Relaxed structures from a DFT study of C on Si's site at the 90° Shockley partial in Si (Fd-3m)

They can include metastable forms and reference structures, such as a clean host or a free molecule. Learned potentials proposed many of the starting structures, and made any amorphous part.

The defect in the dipole's cell (CSi575, charge -1, net moment 0.9 μB), relaxed in r2SCAN:
576
Lattice="18.8602 -18.9094 0.0129 21.0645 18.9094 -0.0214 0 0 15.3992" pbc="T T T"
Si 19.643 -16.149 0.018
Si 21.831 -15.345 0.019
Si 15.071 -12.998 0.014
Si 21.74 -12.987 0.014
Si 17.292 -12.202 0.016
Si 23.925 -12.155 0.013
Si 10.549 -9.87 0.017
Si 17.262 -9.836 0.013
Si 23.899 -9.813 0.009
Si 19.488 -9.049 0.011
Si 19.519 -6.689 0.012
Si 8.261 -5.884 0.011
Si 15.068 -5.896 0.007
Si 21.748 -5.899 0.007
Si 28.342 -5.921 0.02
Si 8.188 -3.51 0
Si 15.172 -3.53 0.008
Si 3.675 -2.759 0.02
Si 17.445 -2.756 0.008
Si 17.748 -0.408 0.015
Si 1.08 0.396 0.029
Si 19.983 0.398 -0.004
Si 20.271 2.746 0.008
Si 34.013 2.7 0.011
Si 7.344 2.797 0.001
Si 13.75 2.899 0.017
Si 29.335 3.412 0.038
Si 22.519 3.54 0.007
Si 36.223 3.546 0.003
Si 15.963 3.603 0.008
Si 29.365 5.814 0.019
Si 16.02 5.939 0.01
Si 22.626 5.898 0.006
Si 31.607 6.637 -0.001
Si 18.232 6.707 0.005
Si 24.87 6.67 0.009
Si 24.899 9.038 0.005
Si 18.249 9.054 0.006
Si 13.845 9.829 0.023
Si 20.458 9.845 0
Si 27.132 9.824 0.015
Si 20.419 12.202 -0.004
Si 27.106 12.201 0.002
Si 16.011 12.943 -0.015
Si 22.63 12.99 -0.004
Si 22.53 15.35 -0.008
Si 3.347 -0.398 0.08
Si 7.633 0.432 0.072
Si 13.821 12.16 0.058
Si 30.584 -2.87 0.15
Si 13.357 0.615 0.264
Si 31.127 -0.626 0.656
Si 11.142 0.621 1.255
Si 33.33 -0.61 1.657
Si 11.726 -3.425 1.808
Si 10.583 2.873 1.759
Si 16.323 -16.149 1.94
Si 18.524 -15.345 1.944
Si 18.423 -12.988 1.939
Si 25.025 -12.955 1.924
Si 13.896 -12.256 1.938
Si 20.63 -12.196 1.937
Si 13.894 -9.863 1.93
Si 20.596 -9.84 1.934
Si 27.184 -9.813 1.908
Si 16.132 -9.061 1.939
Si 29.4 -9.084 1.926
Si 9.432 -9.046 1.943
Si 22.804 -9.039 1.936
Si 29.394 -6.766 1.935
Si 16.168 -6.685 1.942
Si 22.833 -6.689 1.933
Si 9.437 -6.641 1.931
Si 18.415 -5.905 1.938
Si 25.049 -5.907 1.925
Si 11.687 -5.825 1.871
Si 25.144 -3.557 1.925
Si 18.54 -3.544 1.934
Si 33.732 -2.9 1.926
Si 20.799 -2.754 1.917
Si 27.359 -2.797 1.913
Si 14.064 -2.698 1.913
Si 21.057 -0.403 1.912
Si 27.609 -0.443 1.885
Si 23.324 0.384 1.863
Si 37.702 0.399 1.911
Si 23.632 2.73 1.917
Si 4.078 2.762 1.934
Si 16.978 2.754 1.939
Si 32.731 3.381 1.929
Si 19.205 3.543 1.937
Si 25.927 3.464 1.908
Si 6.229 3.611 1.906
Si 12.715 3.745 1.917
Si 25.998 5.846 1.918
Si 32.721 5.797 1.921
Si 19.304 5.898 1.932
Si 12.73 6.057 1.921
Si 14.952 6.74 1.934
Si 21.53 6.692 1.931
Si 8.343 6.773 1.863
Si 28.27 9.019 1.937
Si 14.95 9.067 1.944
Si 21.559 9.052 1.929
Si 17.15 9.849 1.928
Si 23.786 9.836 1.93
Si 17.111 12.193 1.925
Si 23.756 12.204 1.926
Si 19.304 12.987 1.921
Si 25.979 13.005 1.927
Si 19.184 15.337 1.903
Si 21.377 16.139 1.909
Si 21.076 18.5 1.923
Si 31.59 -6.014 2.023
Si 4.829 -3.537 1.95
Si 7.055 -2.706 1.958
Si 14.539 -0.369 2.012
Si 4.479 0.414 2.001
Si 16.758 0.4 1.964
Si 30.384 2.636 2.029
Si 28.254 6.618 1.958
Si 31.56 -3.692 2.088
Si 6.793 -0.338 2.107
Si 29.804 0.33 2.318
Si 11.241 -0.338 3.464
Si 34.246 0.333 3.674
Si 9.472 3.689 3.695
Si 26.087 -9.065 3.841
Si 12.777 -9.032 3.847
Si 12.795 -6.633 3.825
Si 10.662 -2.647 3.754
Si 24.297 -0.408 3.828
Si 36.559 -0.419 3.783
Si 1.099 0.402 3.845
Si 26.516 0.354 3.785
Si 33.985 2.7 3.828
Si 13.687 2.799 3.829
Si 22.538 3.53 3.848
Si 36.209 3.529 3.836
Si 22.639 5.893 3.85
Si 9.451 6.014 3.765
Si 24.889 6.659 3.848
Si 24.918 9.041 3.848
Si 20.409 12.193 3.848
Si 27.148 12.245 3.847
Si 22.617 12.981 3.846
Si 22.5 15.338 3.84
Si 18.096 16.143 3.837
Si 19.647 -16.147 3.869
Si 21.833 -15.342 3.87
Si 15.064 -13.013 3.858
Si 21.734 -12.99 3.863
Si 17.287 -12.213 3.862
Si 23.926 -12.191 3.859
Si 10.55 -9.874 3.863
Si 17.261 -9.848 3.86
Si 23.888 -9.848 3.857
Si 19.486 -9.059 3.859
Si 19.521 -6.699 3.858
Si 26.089 -6.738 3.853
Si 28.303 -6.034 3.857
Si 15.056 -5.869 3.864
Si 21.746 -5.902 3.857
Si 8.322 -5.807 3.864
Si 28.319 -3.729 3.867
Si 34.804 -3.613 3.879
Si 15.145 -3.493 3.87
Si 21.857 -3.549 3.854
Si 8.312 -3.39 3.854
Si 3.642 -2.769 3.864
Si 24.082 -2.758 3.851
Si 17.445 -2.745 3.868
Si 3.332 -0.407 3.87
Si 17.739 -0.396 3.924
Si 13.436 0.436 3.901
Si 20.008 0.39 3.876
Si 20.287 2.741 3.857
Si 26.994 2.681 3.879
Si 7.299 2.896 3.857
Si 15.91 3.555 3.858
Si 29.36 5.813 3.915
Si 15.995 5.907 3.86
Si 31.609 6.631 3.855
Si 18.211 6.689 3.854
Si 11.643 6.781 3.852
Si 18.234 9.04 3.852
Si 11.635 9.1 3.86
Si 13.856 9.815 3.879
Si 20.445 9.836 3.852
Si 27.153 9.85 3.855
Si 13.839 12.136 3.91
Si 16.016 12.955 3.862
Si 30.454 -2.875 4.022
Si 29.325 3.414 3.978
Si 7.706 0.605 4.124
Si 29.903 -0.625 4.529
Si 9.912 0.611 5.125
Si 27.696 -0.628 5.538
Si 10.449 2.858 5.629
Si 11.716 -3.434 5.737
Si 33.41 -0.433 5.712
Si 37.692 0.392 5.703
Si 8.357 6.755 5.716
Si 21.098 18.508 5.742
Si 16.299 -16.157 5.787
Si 18.507 -15.357 5.792
Si 18.413 -12.997 5.79
Si 25.024 -12.941 5.797
Si 13.939 -12.209 5.784
Si 20.622 -12.206 5.789
Si 13.915 -9.833 5.771
Si 20.586 -9.85 5.788
Si 27.192 -9.822 5.763
Si 9.43 -9.052 5.79
Si 22.794 -9.056 5.782
Si 29.396 -9.056 5.798
Si 16.149 -9.048 5.783
Si 16.181 -6.681 5.779
Si 22.816 -6.71 5.785
Si 29.393 -6.736 5.803
Si 9.436 -6.65 5.785
Si 31.599 -6.004 5.842
Si 18.426 -5.905 5.783
Si 25.027 -5.94 5.781
Si 11.681 -5.833 5.763
Si 4.813 -3.554 5.779
Si 25.093 -3.606 5.787
Si 18.553 -3.548 5.788
Si 27.301 -2.904 5.817
Si 20.81 -2.754 5.796
Si 33.689 -2.796 5.786
Si 7.025 -2.709 5.77
Si 14.025 -2.693 5.816
Si 21.078 -0.406 5.797
Si 4.318 0.408 5.822
Si 16.599 0.407 5.845
Si 23.315 0.394 5.783
Si 16.965 2.748 5.784
Si 23.614 2.741 5.787
Si 4.081 2.773 5.783
Si 19.201 3.537 5.776
Si 25.892 3.491 5.798
Si 32.857 3.503 5.787
Si 6.238 3.633 5.801
Si 12.66 3.6 5.761
Si 19.302 5.896 5.776
Si 25.985 5.865 5.789
Si 32.784 5.877 5.775
Si 12.698 5.951 5.774
Si 14.918 6.696 5.787
Si 21.531 6.683 5.773
Si 28.233 6.654 5.812
Si 14.933 9.035 5.803
Si 21.558 9.044 5.773
Si 28.262 9.041 5.788
Si 17.141 9.818 5.78
Si 23.785 9.826 5.771
Si 17.114 12.161 5.777
Si 23.751 12.193 5.767
Si 19.3 12.986 5.773
Si 25.972 12.99 5.769
Si 19.191 15.343 5.775
Si 21.385 16.143 5.772
Si 31.565 -3.683 5.894
Si 6.528 -0.373 5.884
Si 14.275 -0.331 5.944
Si 30.634 2.672 5.889
Si 31.226 0.365 6.171
Si 9.818 -0.37 7.311
Si 10.413 -2.68 7.595
Si 26.803 0.261 7.59
Si 34.515 0.368 7.6
Si 9.469 3.684 7.589
Si 9.443 6.009 7.645
Si 19.642 -16.148 7.718
Si 21.831 -15.345 7.719
Si 15.072 -12.996 7.715
Si 21.74 -12.987 7.715
Si 17.293 -12.2 7.717
Si 23.925 -12.155 7.714
Si 10.55 -9.869 7.717
Si 17.263 -9.835 7.714
Si 23.899 -9.813 7.71
Si 12.783 -9.054 7.698
Si 19.489 -9.049 7.714
Si 26.105 -9.028 7.689
Si 12.814 -6.669 7.675
Si 19.52 -6.688 7.714
Si 26.127 -6.688 7.709
Si 8.261 -5.885 7.709
Si 15.068 -5.895 7.705
Si 21.749 -5.898 7.713
Si 28.343 -5.925 7.727
Si 34.756 -3.629 7.712
Si 8.187 -3.51 7.697
Si 15.172 -3.53 7.704
Si 21.893 -3.542 7.733
Si 3.675 -2.759 7.72
Si 17.445 -2.756 7.704
Si 24.148 -2.759 7.741
Si 17.747 -0.408 7.713
Si 24.469 -0.42 7.654
Si 36.722 -0.412 7.663
Si 1.08 0.397 7.729
Si 19.983 0.398 7.695
Si 27.042 2.642 7.695
Si 20.271 2.746 7.707
Si 34.016 2.703 7.715
Si 7.344 2.797 7.703
Si 13.75 2.899 7.717
Si 22.519 3.54 7.707
Si 36.225 3.548 7.705
Si 15.962 3.603 7.707
Si 29.365 5.817 7.724
Si 16.02 5.939 7.711
Si 22.626 5.898 7.705
Si 31.609 6.638 7.7
Si 18.232 6.707 7.704
Si 24.87 6.67 7.707
Si 11.638 6.777 7.698
Si 24.899 9.038 7.702
Si 11.624 9.11 7.72
Si 18.249 9.054 7.706
Si 13.845 9.828 7.728
Si 20.458 9.845 7.699
Si 27.132 9.825 7.714
Si 20.419 12.202 7.697
Si 27.105 12.201 7.701
Si 16.012 12.946 7.693
Si 22.63 12.99 7.695
Si 22.53 15.351 7.693
Si 18.067 16.13 7.702
Si 28.375 -3.589 7.829
Si 3.347 -0.398 7.781
Si 7.632 0.432 7.772
Si 29.336 3.417 7.753
Si 13.822 12.157 7.756
Si 30.588 -2.863 7.855
Si 13.356 0.614 7.962
Si 31.132 -0.618 8.355
Si 11.142 0.619 8.955
Si 33.331 -0.601 9.359
Si 11.724 -3.426 9.506
Si 10.584 2.871 9.46
Si 16.326 -16.146 9.642
Si 18.527 -15.343 9.644
Si 18.425 -12.986 9.64
Si 25.029 -12.948 9.625
Si 13.896 -12.256 9.638
Si 20.632 -12.194 9.638
Si 13.892 -9.864 9.63
Si 20.599 -9.839 9.636
Si 27.188 -9.802 9.613
Si 16.13 -9.062 9.639
Si 9.432 -9.044 9.643
Si 22.807 -9.036 9.637
Si 16.164 -6.686 9.641
Si 22.829 -6.69 9.637
Si 9.437 -6.64 9.63
Si 18.41 -5.906 9.637
Si 25.043 -5.909 9.637
Si 11.687 -5.825 9.569
Si 4.832 -3.536 9.649
Si 18.521 -3.544 9.639
Si 20.77 -2.75 9.631
Si 14.06 -2.7 9.608
Si 21.05 -0.401 9.614
Si 23.319 0.387 9.566
Si 37.707 0.403 9.614
Si 23.628 2.735 9.621
Si 4.08 2.766 9.634
Si 16.977 2.754 9.638
Si 32.733 3.382 9.632
Si 19.203 3.544 9.634
Si 25.92 3.482 9.617
Si 6.231 3.617 9.607
Si 12.717 3.737 9.622
Si 32.721 5.797 9.621
Si 19.305 5.899 9.63
Si 25.995 5.859 9.621
Si 12.735 6.047 9.633
Si 14.953 6.74 9.636
Si 21.529 6.694 9.629
Si 8.345 6.782 9.566
Si 28.27 9.023 9.638
Si 14.953 9.068 9.647
Si 21.559 9.054 9.627
Si 17.153 9.847 9.63
Si 23.785 9.84 9.626
Si 17.112 12.19 9.628
Si 23.757 12.206 9.623
Si 19.305 12.987 9.623
Si 25.98 13.006 9.626
Si 19.199 15.338 9.615
Si 21.387 16.142 9.616
Si 21.08 18.503 9.627
Si 29.38 -9.019 9.664
Si 29.362 -6.676 9.693
Si 31.584 -6.011 9.714
Si 25.212 -3.57 9.688
Si 33.671 -2.896 9.665
Si 7.058 -2.706 9.656
Si 27.644 -0.535 9.653
Si 14.538 -0.372 9.709
Si 4.48 0.417 9.701
Si 16.756 0.4 9.662
Si 30.389 2.631 9.736
Si 28.253 6.624 9.66
Si 31.477 -3.697 9.827
Si 6.794 -0.338 9.807
Si 27.491 -2.935 9.941
Si 29.817 0.32 10.03
Si 11.241 -0.341 11.163
Si 34.246 0.338 11.374
Si 9.473 3.689 11.395
Si 12.775 -9.033 11.547
Si 26.13 -9.001 11.541
Si 12.793 -6.634 11.525
Si 10.663 -2.648 11.454
Si 24.294 -0.412 11.524
Si 36.559 -0.416 11.482
Si 1.105 0.409 11.546
Si 26.51 0.364 11.474
Si 33.988 2.703 11.529
Si 13.692 2.788 11.528
Si 22.531 3.537 11.546
Si 36.211 3.531 11.536
Si 22.636 5.899 11.549
Si 9.452 6.014 11.465
Si 24.883 6.675 11.545
Si 24.915 9.052 11.546
Si 20.412 12.192 11.548
Si 27.148 12.248 11.547
Si 22.62 12.982 11.546
Si 22.513 15.339 11.541
Si 18.091 16.146 11.536
Si 19.655 -16.138 11.569
Si 21.842 -15.328 11.57
Si 15.064 -13.012 11.558
Si 21.749 -12.972 11.563
Si 17.287 -12.213 11.562
Si 23.944 -12.16 11.558
Si 10.548 -9.875 11.563
Si 17.26 -9.848 11.559
Si 23.921 -9.806 11.557
Si 19.484 -9.059 11.559
Si 19.514 -6.7 11.558
Si 26.155 -6.651 11.554
Si 15.052 -5.87 11.564
Si 21.736 -5.904 11.557
Si 8.323 -5.806 11.564
Si 28.306 -5.67 11.566
C 28.323 -3.711 11.581
Si 21.841 -3.551 11.553
Si 34.797 -3.613 11.578
Si 15.132 -3.494 11.57
Si 8.313 -3.39 11.554
Si 3.651 -2.767 11.564
Si 24.066 -2.766 11.551
Si 17.425 -2.743 11.567
Si 3.336 -0.405 11.57
Si 17.732 -0.396 11.623
Si 13.438 0.429 11.601
Si 19.999 0.395 11.573
Si 20.282 2.745 11.556
Si 26.989 2.69 11.575
Si 7.299 2.897 11.557
Si 15.912 3.553 11.558
Si 29.359 5.814 11.615
Si 15.998 5.905 11.56
Si 31.607 6.63 11.554
Si 18.214 6.686 11.553
Si 11.641 6.788 11.552
Si 18.239 9.037 11.551
Si 11.632 9.111 11.56
Si 13.854 9.823 11.578
Si 20.448 9.835 11.552
Si 27.153 9.854 11.555
Si 13.829 12.145 11.61
Si 16.01 12.955 11.562
Si 30.139 -3.003 11.706
Si 29.322 3.414 11.676
Si 7.707 0.606 11.824
Si 29.874 -0.678 12.212
Si 9.912 0.61 12.824
Si 27.424 -3.009 13.195
Si 27.681 -0.672 13.188
Si 10.45 2.856 13.327
Si 25.164 -3.622 13.425
Si 11.714 -3.435 13.439
Si 33.624 -2.8 13.443
Si 33.399 -0.437 13.403
Si 37.693 0.394 13.402
Si 8.36 6.762 13.413
Si 21.1 18.51 13.441
Si 16.301 -16.155 13.486
Si 18.51 -15.355 13.492
Si 18.414 -12.996 13.489
Si 25.027 -12.933 13.495
Si 13.934 -12.214 13.483
Si 20.624 -12.204 13.488
Si 13.911 -9.837 13.471
Si 20.588 -9.849 13.485
Si 27.196 -9.812 13.458
Si 9.43 -9.05 13.49
Si 16.145 -9.051 13.482
Si 22.796 -9.054 13.479
Si 29.379 -8.997 13.463
Si 16.176 -6.683 13.479
Si 22.81 -6.712 13.48
Si 29.365 -6.654 13.455
Si 9.436 -6.649 13.486
Si 31.592 -5.999 13.548
Si 18.419 -5.906 13.482
Si 25.02 -5.945 13.47
Si 11.681 -5.833 13.463
Si 31.475 -3.682 13.54
Si 4.817 -3.553 13.48
Si 18.533 -3.549 13.482
Si 20.782 -2.751 13.481
Si 7.028 -2.709 13.471
Si 14.022 -2.695 13.519
Si 21.068 -0.404 13.491
Si 4.321 0.41 13.522
Si 16.598 0.407 13.546
Si 23.304 0.4 13.471
Si 16.966 2.748 13.485
Si 23.607 2.747 13.48
Si 4.084 2.777 13.483
Si 19.2 3.538 13.478
Si 25.879 3.516 13.479
Si 32.849 3.492 13.484
Si 6.24 3.638 13.5
Si 12.663 3.592 13.455
Si 12.703 5.94 13.462
Si 19.303 5.896 13.478
Si 25.98 5.883 13.481
Si 32.778 5.869 13.475
Si 14.919 6.697 13.484
Si 21.531 6.685 13.475
Si 28.232 6.658 13.509
Si 14.936 9.037 13.498
Si 21.559 9.045 13.474
Si 28.262 9.043 13.487
Si 17.145 9.815 13.477
Si 23.786 9.828 13.473
Si 17.115 12.157 13.471
Si 23.752 12.194 13.468
Si 19.301 12.986 13.47
Si 25.973 12.991 13.47
Si 19.201 15.344 13.463
Si 21.392 16.145 13.466
Si 6.53 -0.372 13.583
Si 14.275 -0.333 13.647
Si 30.627 2.645 13.576
Si 31.204 0.322 13.855
Si 9.819 -0.37 15.011
Si 26.776 0.282 15.225
Si 28.372 -3.582 15.332
Si 10.413 -2.68 15.298
Si 24.456 -0.418 15.336
Si 34.504 0.364 15.294
Si 9.469 3.684 15.286
Si 9.443 6.009 15.339
Si 12.783 -9.055 15.398
Si 26.106 -9.029 15.385
Si 12.814 -6.669 15.376
Si 26.127 -6.689 15.396
Si 34.751 -3.634 15.357
Si 21.893 -3.543 15.387
Si 24.149 -2.761 15.364
Si 36.715 -0.413 15.357
Si 27.035 2.656 15.35
Si 11.639 6.775 15.37
Si 11.626 9.107 15.368
Si 18.062 16.13 15.372
